Relaxed structures from a DFT study of the aqueous cleavage of the In-N bond of In(OH)2(H2O)-NH2 (a cluster model of InN) by water; 3 further explicit waters, hydrolysis

They can include metastable forms and fragments. Learned potentials proposed many of the starting structures.

The reactants' complex (14 H, 1 In, 1 N and 7 O atoms, singlet), relaxed in B3LYP-D4 in a continuum of water:
23
pbc="F F F"
O 1.311 0.477 -0.087
In -0.099 -0.682 0.969
O -0.381 -0.354 2.995
O -1.405 -1.829 -0.191
N 1.359 -2.389 1.435
O -1.581 1.064 0.499
O 0.417 2.948 0.389
O 0.55 0.705 -2.65
O -2.094 0.043 -2.003
H 2.221 0.18 0.061
H -1.024 0.36 3.118
H 2.146 -2.068 2.006
H -0.991 -2.666 -0.447
H 0.899 -3.143 1.953
H 1.753 -2.803 0.585
H -1.885 0.887 -0.427
H -1.028 1.883 0.448
H 0.912 2.106 0.187
H 0.462 3.474 -0.423
H 0.884 0.632 -1.711
H 0.678 1.635 -2.89
H -1.211 0.309 -2.351
H -1.892 -0.768 -1.465

The products' complex (14 H, 1 In, 1 N and 7 O atoms, singlet), relaxed in B3LYP-D4 in a continuum of water:
23
pbc="F F F"
O 0.673 1.517 0.178
In -1.308 1.312 -0.48
O -1.968 3.219 -0.914
O -2.388 0.212 0.918
N 0.337 -1.999 -0.992
O -0.657 -1.737 1.664
O -1.318 -0.068 -2.045
O 1.283 0.142 2.404
O 2.478 -0.097 -0.997
H 0.929 2.452 0.209
H -2.887 3.181 -1.22
H 1.264 -1.527 -0.998
H -2.625 0.767 1.677
H 0.395 -2.926 -1.422
H -0.001 -2.064 -0.005
H -1.348 -1.06 1.426
H 0.079 -1.184 2.013
H -0.33 -1.369 -1.517
H -0.954 0.332 -2.849
H 2.201 -0.146 2.291
H 1.086 0.694 1.596
H 3.204 -0.201 -0.365
H 1.853 0.552 -0.57

A reactant or product on its own (6 H, 1 In, 1 N and 3 O atoms, singlet), relaxed in B3LYP-D4 in a continuum of water:
11
pbc="F F F"
N 0.148 1.613 0.487
In 0.046 -0.521 -0.181
O 1.278 -0.662 -1.828
O 0.83 -1.4 1.512
O -1.914 -0.905 -0.695
H 1.111 1.894 0.7
H -0.203 2.255 -0.23
H 0.738 -0.627 -2.633
H 0.808 -2.365 1.423
H -0.407 1.77 1.335
H -2.436 -1.052 0.109
